Relaxed structures from a DFT study of the gas-phase ligand exchange TaI5 + AlH(CH3)2 → TaHI4 + Al(CH3)2I

They can include metastable forms and fragments. Learned potentials proposed many of the starting structures.

An intermediate (1 Al, 2 C, 7 H, 5 I and 1 Ta atoms, singlet), relaxed in ωB97X-D3(BJ):
16
pbc="F F F"
Ta 0.446 -2.252 0.571
I 2.412 -2.354 2.268
I -1.577 -1.37 -1.242
I 2.1 -2.001 -1.479
I -1.296 -1.665 2.476
I -0.311 -4.709 0.13
Al -0.289 0.705 -0.308
C -1.394 1.716 0.935
H -1.692 2.675 0.478
H -2.309 1.181 1.23
H -0.839 1.95 1.86
C 0.847 1.5 -1.674
H 0.951 0.867 -2.568
H 1.862 1.689 -1.285
H 0.43 2.471 -1.99
H 0.66 -0.403 0.598

The reactants' complex (1 Al, 2 C, 7 H, 5 I and 1 Ta atoms, singlet), relaxed in ωB97X-D3(BJ):
16
pbc="F F F"
Ta 1.168 2.278 1.645
I 2.151 3.009 3.967
I 0.173 1.662 -0.82
I -1.089 1.577 2.684
I 1.466 4.695 0.718
I 3.03 0.525 1.28
Al -0.39 -1.087 -0.331
C -2.331 -0.965 -0.599
H -2.812 -1.945 -0.427
H -2.593 -0.653 -1.625
H -2.804 -0.251 0.096
C 0.791 -1.802 -1.727
H 0.772 -2.907 -1.728
H 0.492 -1.473 -2.737
H 1.841 -1.5 -1.576
H 0.134 -1.163 1.179
